Relaxed structures from a DFT study of C on Zr's site in HfZrO4 (P21)

They can include metastable forms and reference structures, such as a clean host or a free molecule. Learned potentials proposed many of the starting structures, and made any amorphous part.

A periodic cell (CHf16O64Zr15, charge +4), relaxed in r2SCAN:
96
Lattice="-0.0046 0 10.5321 10.0993 0 5.2652 -0.0023 10.1551 5.266" pbc="T T T"
C 0.357 2.345 2.078
O 0.203 6.425 3.93
O 5.297 1.273 3.968
O 0.004 4.018 4.321
O 2.785 0.846 4.374
O 7.977 0.714 4.549
O 2.843 5.916 4.55
Hf 3.9 2.432 5.294
Hf 6.301 0.008 5.47
Hf 1.182 5.157 5.489
O 2.24 3.372 5.916
O 7.191 3.265 5.978
O 2.299 8.579 6.037
O 10.078 1.397 6.344
O 4.914 1.23 6.54
O 4.9 6.308 6.47
O 4.849 3.775 6.76
O 2.245 9.773 6.907
O 2.341 0.837 7.11
O 7.289 0.801 7.162
O 7.228 5.761 7.179
O 2.199 5.935 7.216
Zr 1.205 2.572 7.694
Zr 6.245 2.59 7.809
Zr 6.309 7.543 7.761
Zr 1.174 7.726 7.812
Zr 3.84 5.112 8.103
Zr 8.954 5.091 8.193
Zr 4.027 10.057 8.168
O 10.095 1.768 8.516
O 7.964 8.365 8.629
O 7.827 3.387 8.718
O 2.957 8.259 8.723
O 2.781 3.343 8.759
O 0.129 1.298 8.958
O 5.253 1.274 9.197
O 5.225 6.341 9.154
O 0.243 6.444 9.197
O 0.253 9.078 9.323
O 5.21 3.811 9.38
O 5.304 8.89 9.354
O 0.09 3.861 9.46
O 2.832 0.782 9.79
O 7.963 0.763 9.8
O 7.855 5.94 9.829
O 2.859 5.793 9.931
Hf 1.1 0.083 10.447
Hf 3.934 2.511 10.36
Hf 8.903 2.609 10.379
Hf 3.946 7.579 10.407
Hf 8.958 7.665 10.383
Hf 6.295 0.022 10.733
Hf 1.186 5.079 10.731
Hf 6.265 5.072 10.701
Hf 1.347 10.073 10.774
O 2.089 3.11 11.288
O 7.211 3.296 11.284
O 2.311 8.363 11.34
O 7.308 8.415 11.294
O 10.049 1.261 11.508
O 4.79 1.23 11.81
O 4.899 6.335 11.791
O 9.915 6.423 11.805
O 9.929 8.969 11.846
O 4.742 3.787 11.978
O 4.932 8.873 11.963
O 9.915 3.815 12.087
O 7.227 0.82 12.444
O 2.161 5.702 12.504
O 7.229 5.798 12.46
O 1.777 2.54 12.61
Zr 6.148 2.572 13.017
Zr 6.329 7.627 13.011
Zr 1.243 7.561 13.059
Zr 3.928 5.218 13.327
Zr 8.886 10.139 13.289
Zr 8.934 5.158 13.386
Zr 3.94 10.123 13.368
O 7.765 3.385 13.95
O 8.033 8.322 13.909
O 2.919 8.349 13.973
O 5.293 6.36 14.432
O 0.224 8.907 14.531
O 4.876 3.786 14.612
O 5.341 8.888 14.617
O 7.899 5.884 15.141
Hf 8.783 2.56 15.53
Hf 4.048 7.595 15.635
Hf 8.976 7.635 15.679
Hf 6.247 5.045 15.998
O 7.366 8.463 16.575
O 9.917 6.249 17.043
O 4.941 8.831 17.218
O 10.02 8.831 17.21
O 9.852 3.53 17.42
Zr 8.884 10.107 18.473

A periodic cell (CHf16O64Zr15, charge +2), relaxed in r2SCAN:
96
Lattice="-0.0046 0 10.5321 10.0993 0 5.2652 -0.0023 10.1551 5.266" pbc="T T T"
O 2.403 3.426 3.069
O 0.114 1.258 3.933
O 5.28 1.261 3.916
O 0.233 6.406 3.884
O 2.819 0.789 4.371
O 7.874 0.638 4.48
O 2.852 5.881 4.541
Hf 3.881 2.444 5.185
Hf 1.13 0.085 5.35
Hf 1.181 5.1 5.501
O 2.247 3.311 5.941
O 7.264 3.287 5.986
O 2.262 8.613 6.007
O 9.886 1.323 6.385
O 4.904 6.296 6.441
O 4.845 1.243 6.485
O 4.878 3.761 6.716
O 2.209 9.784 6.914
O 7.24 0.745 7.124
O 2.22 0.781 7.067
O 7.226 5.726 7.191
O 2.232 5.936 7.164
Zr 6.294 7.522 7.742
Zr 1.247 2.51 7.767
Zr 6.25 2.527 7.77
Zr 1.151 7.689 7.762
Zr 9.002 0.115 8.032
Zr 3.87 5.116 8.058
Zr 8.957 5.066 8.219
Zr 4.001 10.027 8.158
O 7.965 3.235 8.55
O 7.966 8.295 8.564
O 2.818 3.37 8.724
O 2.961 8.201 8.651
O 0.065 1.31 9.014
O 5.145 1.254 9.141
O 5.232 6.32 9.138
O 0.216 6.363 9.142
O 5.276 3.781 9.338
O 0.232 8.896 9.279
O 5.263 8.86 9.343
O 7.776 0.757 9.744
O 0.01 3.832 9.673
O 9.977 3.999 9.729
O 2.692 0.888 9.762
O 7.864 5.891 9.811
O 2.867 5.788 9.851
Hf 3.934 2.523 10.321
Hf 8.883 2.466 10.349
Hf 3.85 7.574 10.409
Hf 8.949 7.642 10.357
Hf 0.97 0.128 10.532
Hf 6.239 5.08 10.706
Hf 1.136 5.196 10.652
Hf 6.232 10.122 10.737
O 7.224 3.292 11.246
O 7.244 8.338 11.215
O 2.226 8.438 11.239
O 2.183 3.209 11.363
O 9.883 1.291 11.736
O 4.731 1.228 11.768
O 4.898 6.344 11.758
O 9.912 6.396 11.762
O 9.889 8.925 11.841
O 4.784 3.808 11.929
O 4.879 8.878 11.962
O 10.085 3.869 12.247
O 7.148 0.759 12.408
O 2.249 5.932 12.365
O 0.472 3.925 12.46
O 7.224 5.778 12.456
C 1.68 3.459 12.563
Zr 6.154 2.559 12.979
Zr 6.319 7.639 12.992
Zr 1.177 7.652 12.959
Zr 3.893 5.206 13.312
Zr 3.826 10.115 13.325
Zr 8.895 5.074 13.391
O 7.797 3.289 13.903
O 7.995 8.356 13.855
O 2.852 8.361 13.96
O 5.265 6.365 14.402
O 0.172 8.938 14.515
O 5 3.795 14.596
O 5.256 8.878 14.587
O 7.864 5.879 15.11
Hf 8.775 2.394 15.578
Hf 3.996 7.57 15.606
Hf 8.908 7.646 15.611
Hf 6.242 5.025 15.983
Hf 6.193 10.139 15.968
O 7.274 8.405 16.508
O 9.876 6.323 17.009
O 9.922 8.899 17.118
O 4.887 8.805 17.196
Zr 8.847 10.132 18.471

A periodic cell (CHf16O64Zr15, charge +2), relaxed in r2SCAN:
96
Lattice="-0.0046 0 10.5321 10.0993 0 5.2652 -0.0023 10.1551 5.266" pbc="T T T"
O 2.145 0.936 2.06
C 1.703 1.753 3.008
O 2.426 2.749 3.326
O 0.602 1.411 3.633
O 0.17 6.371 3.837
O 5.244 1.276 3.874
O 0.008 3.925 4.194
O 7.864 0.756 4.496
O 2.803 5.815 4.494
O 2.97 0.581 4.643
Hf 3.836 2.457 5.188
Hf 6.258 0.011 5.443
Hf 1.121 5.102 5.402
O 7.157 3.24 5.906
O 2.199 3.313 6.046
O 2.282 8.501 6.019
O 9.809 1.192 6.349
O 4.858 6.32 6.436
O 4.851 1.268 6.492
O 4.781 3.782 6.713
O 7.2 5.711 7.148
O 2.169 5.848 7.139
O 7.196 0.712 7.181
O 2.197 0.768 7.224
Zr 1.021 2.563 7.652
Zr 6.229 2.57 7.697
Zr 6.329 7.538 7.728
Zr 1.217 7.647 7.715
Zr 8.96 0.072 7.946
Zr 9.011 4.984 7.992
Zr 3.867 5.177 8.049
Zr 4.016 10.064 8.085
O 7.927 3.221 8.565
O 2.913 8.364 8.603
O 7.969 8.357 8.587
O 2.684 3.326 8.897
O 0.156 1.304 9.079
O 5.295 1.258 9.141
O 0.149 6.421 9.114
O 5.206 6.368 9.111
O 0.12 3.871 9.206
O 5.2 3.817 9.311
O 5.287 8.886 9.328
O 0.223 9.001 9.315
O 2.789 5.934 9.748
O 8.065 0.752 9.775
O 7.828 5.885 9.769
O 2.884 0.738 9.897
O 2.316 3.409 10.336
Hf 8.914 7.609 10.337
Hf 4.096 2.401 10.402
Hf 8.844 2.631 10.368
Hf 3.868 7.636 10.352
Hf 1.051 5.18 10.612
Hf 1.113 0.036 10.661
Hf 6.215 5.118 10.652
Hf 1.252 10.101 10.763
O 7.15 3.304 11.198
O 7.271 8.381 11.226
O 2.21 8.336 11.271
O 9.964 1.314 11.616
O 4.811 6.339 11.714
O 9.891 6.365 11.716
O 4.927 1.174 11.762
O 9.803 3.825 11.938
O 9.969 8.879 11.929
O 4.728 3.736 11.971
O 4.88 8.884 11.954
O 7.285 0.812 12.38
O 2.119 5.69 12.38
O 7.156 5.806 12.408
Zr 6.207 2.558 13.041
Zr 1.165 7.605 13.016
Zr 6.26 7.651 13.005
Zr 8.896 0.014 13.319
Zr 3.861 5.186 13.272
Zr 8.861 5.151 13.318
Zr 3.867 10.124 13.354
O 7.953 8.394 13.845
O 7.813 3.366 13.907
O 2.899 8.304 13.881
O 5.218 6.357 14.362
O 4.959 3.803 14.593
O 0.209 8.915 14.607
O 5.254 8.885 14.633
O 7.846 5.906 15.07
Hf 8.942 2.586 15.639
Hf 3.878 7.622 15.64
Hf 8.958 7.699 15.589
Hf 6.208 5.049 15.928
Hf 6.357 10.117 15.942
O 7.327 8.398 16.516
O 9.847 3.902 16.979
O 9.89 6.445 16.981
O 4.971 8.831 17.224
O 9.967 8.934 17.219

A periodic cell (CHf32O128Zr31), relaxed in r2SCAN:
192
Lattice="10.1016 -10.1551 -0.0009 -10.1016 -10.1551 0.0009 -10.097 0 -10.5312" pbc="T T T"
Hf -13.953 -15.242 -10.354
Hf -19.085 -10.102 -10.402
Hf -8.924 -10.13 -10.361
Hf -3.859 -10.14 -10.357
Hf -13.96 -5.053 -10.371
Hf -8.919 -5.064 -10.359
Hf -9.025 -15.171 -10.348
Hf -13.933 -10.177 -10.347
O -2.888 -6.92 -9.867
O -2.84 -11.957 -9.84
O -12.919 -11.948 -9.824
O -7.891 -11.931 -9.836
O -12.96 -6.864 -9.834
O -7.891 -6.857 -9.827
O -7.805 -1.602 -9.737
O -7.867 -17.23 -9.647
O -0.247 -8.954 -9.397
O -10.404 -16.374 -9.312
O -5.242 -13.95 -9.325
O -10.274 -13.872 -9.332
O -15.328 -8.903 -9.336
O -10.288 -8.852 -9.326
O -5.257 -8.884 -9.341
O -10.281 -3.787 -9.33
O -5.226 -3.807 -9.339
O -5.264 -16.5 -9.172
O -15.257 -11.447 -9.085
O -10.272 -11.375 -9.135
O -5.22 -11.422 -9.121
O -0.134 -11.419 -9.122
O -10.284 -6.325 -9.115
O -5.238 -6.344 -9.127
O -7.825 -19.167 -8.552
O -12.966 -14.556 -8.613
O -7.945 -14.528 -8.639
O -2.894 -14.52 -8.615
O -2.895 -9.459 -8.61
O -12.976 -9.415 -8.607
O -7.943 -9.435 -8.608
O -7.92 -4.326 -8.622
C -7.72 -17.872 -8.511
Zr -8.923 -12.652 -8.065
Zr -3.825 -12.648 -8.056
Zr -13.967 -7.6 -8.082
Zr -8.912 -7.591 -8.06
Zr -3.853 -7.623 -8.074
Zr -8.915 -2.519 -8.051
Zr -13.902 -12.749 -8.045
Zr -6.212 -15.139 -7.79
Zr -11.203 -15.308 -7.742
Zr -16.239 -10.221 -7.683
Zr -11.266 -10.118 -7.731
Zr -6.23 -10.146 -7.742
Zr -1.102 -10.052 -7.728
Zr -11.287 -5.053 -7.725
Zr -6.222 -5.066 -7.735
O -7.32 -17.245 -7.476
O -7.192 -12.002 -7.195
O -2.128 -11.969 -7.198
O -12.246 -11.942 -7.188
O -12.298 -6.878 -7.174
O -7.216 -6.887 -7.176
O -2.16 -6.928 -7.21
O -7.196 -1.803 -7.17
O -4.851 -13.956 -6.686
O -9.9 -13.92 -6.68
O -14.942 -8.895 -6.673
O -9.917 -8.858 -6.665
O -4.891 -8.88 -6.678
O -9.923 -3.804 -6.668
O -4.885 -3.8 -6.669
O -5.014 -16.513 -6.491
O -9.891 -11.392 -6.471
O -4.855 -11.422 -6.458
O 0.233 -11.435 -6.484
O 0.159 -8.925 -6.543
O -9.916 -6.332 -6.464
O -4.85 -6.337 -6.463
O -14.939 -11.422 -6.447
O 0.059 -6.226 -6.345
O -7.241 -14.529 -6.013
O -2.214 -14.483 -5.967
O 2.905 -9.476 -5.962
O -12.288 -9.401 -5.961
O -7.259 -9.407 -5.969
O -2.246 -9.398 -5.987
O -7.262 -4.319 -5.968
O -2.234 -4.269 -5.991
Hf -11.267 -12.689 -5.452
Hf -1.174 -12.672 -5.452
Hf -1.115 -7.622 -5.467
Hf -6.228 -17.855 -5.385
Hf -6.221 -12.7 -5.442
Hf -11.273 -7.601 -5.431
Hf -6.215 -7.609 -5.437
Hf -6.231 -2.538 -5.412
Hf -3.896 -15.251 -5.11
Hf -8.947 -15.219 -5.115
Hf -13.941 -10.156 -5.079
Hf -3.871 -10.152 -5.106
Hf -8.925 -10.14 -5.091
Hf 1.142 -10.103 -5.123
Hf -8.932 -5.063 -5.097
Hf -3.858 -5.065 -5.106
O -2.873 -17.035 -4.584
O -7.888 -11.951 -4.57
O -2.854 -11.957 -4.573
O 2.203 -11.957 -4.556
O 2.211 -6.884 -4.649
O -2.823 -6.847 -4.569
O -2.833 -1.78 -4.555
O -7.892 -6.86 -4.548
O -5.242 -13.97 -4.086
O -0.197 -13.943 -4.064
O -10.29 -8.862 -4.066
O -5.242 -8.882 -4.071
O 4.872 -8.878 -4.064
O -5.24 -3.797 -4.06
O -0.2 -3.792 -4.071
O -0.207 -8.855 -4.002
O -0.192 -16.486 -3.878
O -10.267 -11.409 -3.858
O -0.187 -11.394 -3.888
O 4.881 -11.414 -3.852
O -5.239 -6.342 -3.868
O -5.229 -16.506 -3.848
O -5.238 -11.436 -3.848
O -0.129 -6.328 -3.802
O -2.886 -19.583 -3.35
O -7.928 -14.506 -3.351
O -2.902 -14.539 -3.359
O 2.182 -9.413 -3.367
O 2.155 -14.519 -3.341
O -7.934 -9.441 -3.338
O -2.894 -9.447 -3.346
O -2.891 -4.367 -3.335
Zr -3.821 -7.587 -2.857
Zr -3.847 -17.744 -2.771
Zr -8.911 -12.683 -2.807
Zr -3.858 -12.691 -2.804
Zr 1.182 -12.663 -2.825
Zr -8.919 -7.587 -2.809
Zr 1.191 -7.596 -2.784
Zr -3.857 -2.527 -2.791
Zr -6.228 -15.206 -2.466
Zr -1.186 -15.215 -2.47
Zr -6.239 -10.161 -2.474
Zr -11.293 -10.131 -2.464
Zr -1.172 -10.118 -2.473
Zr 3.864 -10.147 -2.461
Zr -6.239 -5.055 -2.462
Zr -1.169 -5.06 -2.472
O -2.132 -17.04 -1.925
O -7.221 -11.971 -1.894
O -2.16 -11.969 -1.934
O 2.894 -11.992 -1.92
O -7.2 -6.9 -1.859
O -2.133 -6.91 -1.923
O 2.895 -6.877 -1.925
O -2.141 -1.834 -1.926
O -4.872 -13.945 -1.408
O 0.186 -13.948 -1.391
O -9.918 -8.865 -1.422
O -4.843 -8.88 -1.414
O 0.196 -8.859 -1.384
O 5.223 -8.872 -1.415
O -4.873 -3.8 -1.395
O 0.186 -3.784 -1.404
O -4.855 -16.485 -1.2
O 0.274 -16.496 -1.243
O -9.896 -11.394 -1.184
O -4.861 -11.412 -1.174
O 0.205 -11.399 -1.218
O 5.246 -11.418 -1.193
O -4.789 -6.333 -1.249
O 0.2 -6.324 -1.174
O -2.2 -14.465 -0.713
O 2.851 -14.528 -0.682
O -7.247 -9.385 -0.696
O -2.186 -9.408 -0.694
O 2.845 -9.397 -0.71
O 7.881 -9.42 -0.737
O -2.193 -4.326 -0.695
O 2.838 -4.288 -0.693
Hf -6.085 -7.654 -0.286
Hf -1.166 -12.66 -0.189
Hf 3.868 -12.689 -0.169
Hf -1.166 -7.596 -0.166
Hf 3.886 -7.604 -0.169
Hf -1.167 -2.523 -0.165
Hf -1.127 -17.748 -0.123
Hf -6.22 -12.671 -0.143

A periodic cell (CHf32O128Zr31, charge +2), relaxed in r2SCAN:
192
Lattice="10.1016 -10.1551 -0.0009 -10.1016 -10.1551 0.0009 -10.097 0 -10.5312" pbc="T T T"
Hf -13.972 -15.218 -10.371
Hf -13.915 -10.178 -10.35
Hf -18.988 -10.141 -10.417
Hf -8.913 -10.138 -10.362
Hf -3.895 -10.096 -10.373
Hf -13.952 -5.066 -10.371
Hf -8.935 -5.06 -10.364
Hf -9.022 -15.184 -10.334
O -2.924 -6.891 -9.87
O -12.91 -11.94 -9.816
O -7.887 -11.93 -9.822
O -12.952 -6.864 -9.844
O -7.905 -6.84 -9.829
O -7.88 -17.215 -9.663
O -2.71 -11.798 -9.705
O -7.756 -1.588 -9.729
O -15.299 -8.906 -9.351
O -10.272 -8.849 -9.368
O -10.431 -16.385 -9.324
O -5.241 -13.951 -9.318
O -10.265 -13.877 -9.321
O -5.311 -8.862 -9.346
O -0.237 -8.909 -9.308
O -10.287 -3.775 -9.315
O -5.226 -3.795 -9.338
O -5.266 -16.505 -9.175
O -0.067 -11.421 -9.15
O -15.242 -11.443 -9.076
O -10.265 -11.378 -9.117
O -5.208 -11.415 -9.14
O -10.296 -6.315 -9.116
O -5.275 -6.313 -9.142
O -7.762 -19.162 -8.613
O -12.965 -14.54 -8.629
O -7.945 -14.537 -8.637
O -2.898 -14.513 -8.621
O -12.95 -9.405 -8.614
O -7.952 -9.439 -8.597
O -2.998 -9.381 -8.624
O -7.926 -4.293 -8.623
C -7.705 -17.864 -8.538
Zr -8.917 -12.657 -8.051
Zr -3.894 -12.689 -8.064
Zr -13.951 -7.598 -8.087
Zr -8.921 -7.583 -8.07
Zr -3.924 -7.56 -8.079
Zr -13.88 -12.745 -8.043
Zr -8.894 -2.508 -8.037
Zr -1.39 -10.325 -7.91
O -0.073 -8.73 -7.852
Zr -6.221 -15.154 -7.782
Zr -11.219 -15.312 -7.743
Zr -16.211 -10.214 -7.702
Zr -11.254 -10.114 -7.728
Zr -6.237 -10.135 -7.74
Zr -6.246 -5.054 -7.734
Zr -11.283 -5.026 -7.713
O -7.319 -17.246 -7.493
O -7.169 -12.009 -7.202
O -12.238 -11.92 -7.175
O -12.296 -6.859 -7.17
O -7.226 -6.885 -7.175
O -2.265 -6.84 -7.179
O -2.173 -12.098 -7.139
O -7.221 -1.758 -7.123
O -9.903 -13.952 -6.677
O -4.854 -13.967 -6.677
O -14.948 -8.894 -6.677
O -4.872 -8.868 -6.671
O -9.916 -8.844 -6.658
O -4.892 -3.789 -6.67
O -9.907 -3.737 -6.644
O -5.006 -16.514 -6.496
O -9.873 -11.4 -6.459
O -4.831 -11.42 -6.466
O 0.168 -11.283 -6.466
O -9.912 -6.301 -6.468
O -4.89 -6.314 -6.454
O -14.932 -11.413 -6.439
O 0.036 -6.309 -6.348
O -2.138 -9.424 -6.063
O -7.251 -14.529 -6.018
O -12.283 -9.385 -5.953
O -7.248 -9.411 -5.963
O 2.844 -9.42 -6.007
O -7.262 -4.305 -5.962
O -2.248 -4.239 -5.997
O -2.186 -14.503 -5.934
Hf -1.26 -7.585 -5.473
Hf -6.213 -17.84 -5.396
Hf -11.262 -12.686 -5.444
Hf -6.219 -12.698 -5.443
Hf -1.147 -12.663 -5.402
Hf -11.268 -7.585 -5.43
Hf -6.223 -7.609 -5.429
Hf -6.177 -2.551 -5.414
Hf -3.886 -15.251 -5.11
Hf -8.962 -15.244 -5.133
Hf -13.92 -10.153 -5.067
Hf -8.924 -10.133 -5.079
Hf -3.839 -10.134 -5.126
Hf -8.923 -5.062 -5.085
Hf -3.872 -5.038 -5.116
Hf 1.308 -10.283 -5.045
O 2.227 -6.866 -4.662
O -2.874 -17.036 -4.575
O -7.868 -11.931 -4.561
O -2.838 -6.809 -4.569
O 2.24 -12.015 -4.506
O -2.802 -11.897 -4.537
O -7.897 -6.86 -4.538
O -2.819 -1.772 -4.534
O -0.054 -8.879 -4.34
O -5.24 -13.96 -4.085
O -5.21 -8.883 -4.079
O 4.872 -8.879 -4.069
O -5.235 -3.799 -4.052
O -0.201 -3.802 -4.073
O -0.186 -13.947 -4.04
O -10.29 -8.855 -4.037
O -5.234 -16.501 -3.861
O -0.197 -16.486 -3.878
O -5.195 -11.418 -3.866
O -5.24 -6.341 -3.86
O -10.259 -11.404 -3.84
O -0.127 -11.433 -3.822
O 4.895 -11.421 -3.841
O -0.17 -6.354 -3.808
O -7.943 -14.514 -3.369
O -2.902 -14.519 -3.363
O -2.799 -9.353 -3.43
O -2.881 -19.578 -3.32
O 2.153 -14.546 -3.317
O 2.22 -9.45 -3.346
O -7.929 -9.426 -3.327
O -2.886 -4.356 -3.339
Zr 1.199 -7.612 -2.854
Zr -3.866 -17.733 -2.788
Zr -8.899 -12.691 -2.817
Zr -3.857 -12.691 -2.8
Zr -8.919 -7.579 -2.797
Zr -3.841 -7.572 -2.835
Zr -3.84 -2.532 -2.775
Zr 1.202 -12.712 -2.736
Zr -6.243 -15.205 -2.481
Zr -1.185 -15.196 -2.483
Zr -6.224 -10.166 -2.497
Zr -1.181 -10.159 -2.501
Zr -1.165 -5.056 -2.472
Zr 3.899 -10.154 -2.44
Zr -11.279 -10.117 -2.439
Zr -6.236 -5.063 -2.447
O 2.873 -6.883 -1.952
O -2.151 -17.013 -1.925
O -7.209 -11.97 -1.904
O -2.158 -11.951 -1.918
O 2.912 -11.986 -1.901
O -2.158 -6.874 -1.921
O -2.145 -1.795 -1.883
O -7.202 -6.902 -1.84
O 0.161 -8.869 -1.502
O 0.178 -13.955 -1.366
O -4.877 -13.943 -1.414
O -4.832 -8.878 -1.436
O 5.235 -8.866 -1.404
O -4.877 -3.803 -1.386
O 0.182 -3.778 -1.4
O 0.255 -16.477 -1.257
O -9.909 -8.853 -1.334
O -4.873 -16.478 -1.215
O -9.86 -11.391 -1.183
O -4.847 -11.411 -1.181
O 0.21 -11.411 -1.186
O 5.269 -11.424 -1.175
O -4.795 -6.336 -1.243
O 0.199 -6.327 -1.186
O -2.206 -14.455 -0.722
O 2.835 -14.511 -0.68
O -7.213 -9.402 -0.707
O -2.187 -9.411 -0.726
O 2.841 -9.39 -0.712
O 7.912 -9.38 -0.681
O -2.209 -4.277 -0.693
O 2.831 -4.286 -0.702
Hf -6.071 -7.659 -0.282
Hf -1.188 -17.664 -0.177
Hf -6.196 -12.68 -0.158
Hf -1.161 -12.662 -0.162
Hf 3.864 -12.693 -0.163
Hf -1.166 -7.599 -0.194
Hf 3.855 -7.583 -0.181
Hf -1.147 -2.516 -0.169

A periodic cell (CHf32O128Zr31, charge +4), relaxed in r2SCAN:
192
Lattice="10.1016 -10.1551 -0.0009 -10.1016 -10.1551 0.0009 -10.097 0 -10.5312" pbc="T T T"
Hf -19.187 -10.046 -10.504
Hf -13.953 -15.266 -10.352
Hf -9.043 -15.117 -10.434
Hf -13.916 -10.199 -10.314
Hf -8.928 -10.121 -10.335
Hf -3.88 -10.13 -10.347
Hf -13.976 -5.063 -10.344
Hf -8.935 -5.045 -10.339
O -2.872 -11.954 -9.826
O -12.932 -11.942 -9.798
O -7.906 -11.919 -9.792
O -13.044 -6.911 -9.829
O -2.867 -6.892 -9.8
O -7.901 -6.809 -9.786
O -7.827 -1.566 -9.735
O -0.205 -8.904 -9.37
O -10.32 -16.383 -9.32
O -5.268 -13.959 -9.312
O -10.312 -13.86 -9.314
O -5.244 -8.859 -9.293
O -10.302 -8.846 -9.328
O -10.284 -3.768 -9.287
O -5.195 -3.837 -9.332
O -0.207 -11.423 -9.179
O -15.377 -8.973 -9.22
O -5.36 -16.557 -9.077
O -15.299 -11.494 -9.1
O -10.269 -11.375 -9.106
O -5.232 -11.407 -9.096
O -10.331 -6.312 -9.122
O -5.238 -6.344 -9.078
O -17.993 -10.549 -8.824
O -7.965 -14.57 -8.673
O -12.954 -14.552 -8.602
O -2.909 -14.524 -8.607
O -2.902 -9.451 -8.58
O -12.995 -9.427 -8.575
O -7.94 -9.402 -8.589
O -7.928 -4.267 -8.606
Zr -8.937 -7.578 -8.052
Zr -13.921 -12.754 -8.031
Zr -8.923 -12.676 -8.046
Zr -3.839 -12.646 -8.043
Zr -13.987 -7.614 -8.017
Zr -3.876 -7.593 -8.033
Zr -8.945 -2.467 -7.987
Zr -11.244 -15.266 -7.831
Zr -6.238 -15.11 -7.777
Zr -1.152 -10.075 -7.838
Zr -11.269 -10.14 -7.714
Zr -6.238 -10.127 -7.715
Zr -6.265 -5.06 -7.707
Zr -11.289 -5.009 -7.71
Zr -16.187 -10.288 -7.597
O -7.824 -17.45 -7.357
O -12.244 -11.989 -7.177
O -7.201 -11.987 -7.176
O -2.113 -11.944 -7.213
O -2.073 -6.925 -7.166
O -12.343 -6.824 -7.157
O -7.243 -6.876 -7.123
O -7.13 -1.977 -7.122
C -8.997 -17.62 -6.94
O 0.487 -8.601 -6.757
O -9.923 -14.031 -6.66
O -4.868 -13.949 -6.676
O -9.933 -8.859 -6.657
O -14.932 -8.882 -6.585
O -4.853 -8.873 -6.627
O -4.866 -3.819 -6.631
O -9.91 -3.716 -6.628
O -9.723 -16.594 -6.501
O -5.141 -16.515 -6.471
O 0.213 -11.258 -6.481
O -9.929 -6.296 -6.472
O -14.908 -11.441 -6.441
O -9.889 -11.437 -6.449
O -4.839 -11.407 -6.44
O -4.85 -6.345 -6.426
O -7.272 -14.478 -6.016
O -2.227 -14.428 -5.958
O 2.896 -9.51 -5.995
O -12.297 -9.399 -5.955
O -2.098 -9.398 -5.98
O -2.2 -4.358 -5.96
O -7.256 -9.394 -5.934
O -7.245 -4.374 -5.904
Hf -11.317 -7.58 -5.453
Hf -11.282 -12.715 -5.438
Hf -6.217 -12.661 -5.426
Hf -1.177 -12.624 -5.431
Hf -6.235 -7.597 -5.397
Hf -1.29 -7.616 -5.356
Hf -6.222 -2.575 -5.377
Hf -6.212 -17.858 -5.312
Hf -3.918 -15.233 -5.111
Hf -8.935 -10.146 -5.081
Hf -3.869 -10.117 -5.088
Hf -8.95 -5.044 -5.064
Hf -3.879 -5.049 -5.086
Hf -8.893 -15.147 -5.031
Hf 1.244 -10.185 -5.011
Hf -13.937 -10.147 -5.049
O -2.927 -17.037 -4.593
O -2.838 -11.9 -4.556
O -2.912 -6.871 -4.551
O 2.206 -6.843 -4.618
O -7.877 -11.921 -4.516
O 2.208 -11.944 -4.522
O -2.829 -1.784 -4.541
O -7.901 -6.84 -4.425
O -5.275 -13.952 -4.079
O -0.146 -8.861 -4.114
O -10.331 -8.849 -4.067
O -0.213 -13.92 -4.047
O -5.249 -8.872 -4.032
O 4.856 -8.885 -4.016
O -5.246 -3.806 -4.009
O -0.186 -3.764 -4.031
O -0.282 -16.467 -3.927
O -0.202 -6.308 -3.903
O -5.258 -16.501 -3.829
O -10.275 -11.391 -3.847
O -5.225 -11.396 -3.847
O -0.155 -11.396 -3.844
O 4.88 -11.414 -3.845
O -5.298 -6.34 -3.789
O -2.956 -14.522 -3.374
O -2.854 -9.375 -3.373
O 2.214 -9.369 -3.352
O -2.916 -19.575 -3.326
O -7.941 -14.492 -3.343
O 2.145 -14.499 -3.32
O -7.968 -9.401 -3.303
O -2.896 -4.363 -3.328
Zr -9.089 -7.582 -2.875
Zr -3.879 -17.73 -2.752
Zr -8.935 -12.651 -2.776
Zr -3.859 -12.666 -2.817
Zr 1.187 -12.671 -2.756
Zr -3.891 -7.584 -2.778
Zr 1.164 -7.573 -2.79
Zr -3.862 -2.512 -2.775
Zr -1.239 -15.174 -2.477
Zr -11.351 -10.151 -2.471
Zr -1.181 -10.122 -2.467
Zr -6.242 -15.214 -2.445
Zr -6.282 -10.156 -2.447
Zr 3.887 -10.131 -2.417
Zr -6.221 -4.968 -2.424
Zr -1.188 -5.042 -2.445
O -2.21 -17.004 -1.897
O -2.162 -11.951 -1.927
O 2.886 -11.924 -1.898
O -2.175 -6.885 -1.915
O 2.857 -6.863 -1.902
O -2.159 -1.835 -1.907
O -7.238 -11.944 -1.822
O -7.424 -6.813 -1.602
O -4.875 -13.937 -1.4
O 0.136 -13.91 -1.388
O -4.865 -8.892 -1.369
O 5.224 -8.852 -1.366
O -9.986 -8.832 -1.436
O 0.163 -8.841 -1.418
O -4.862 -3.778 -1.365
O 0.168 -3.775 -1.374
O 0.138 -16.43 -1.327
O -4.898 -16.473 -1.167
O -9.928 -11.399 -1.21
O -4.826 -11.413 -1.191
O 0.197 -11.379 -1.185
O 5.246 -11.397 -1.18
O -4.903 -6.334 -1.185
O 0.183 -6.313 -1.196
O -2.227 -14.441 -0.706
O 2.804 -14.365 -0.745
O -2.202 -9.413 -0.686
O 2.839 -9.376 -0.681
O 7.883 -9.417 -0.695
O -2.214 -4.342 -0.672
O 2.825 -4.248 -0.682
O -7.277 -9.362 -0.637
O 2.295 -16.895 -0.157
Hf -6.087 -12.72 -0.187
Hf -1.175 -12.631 -0.171
Hf -1.195 -7.585 -0.159
Hf -1.15 -17.702 -0.135
Hf 3.856 -12.647 -0.144
Hf -6.025 -7.742 -0.104
Hf 3.855 -7.597 -0.129
Hf -1.198 -2.53 -0.141
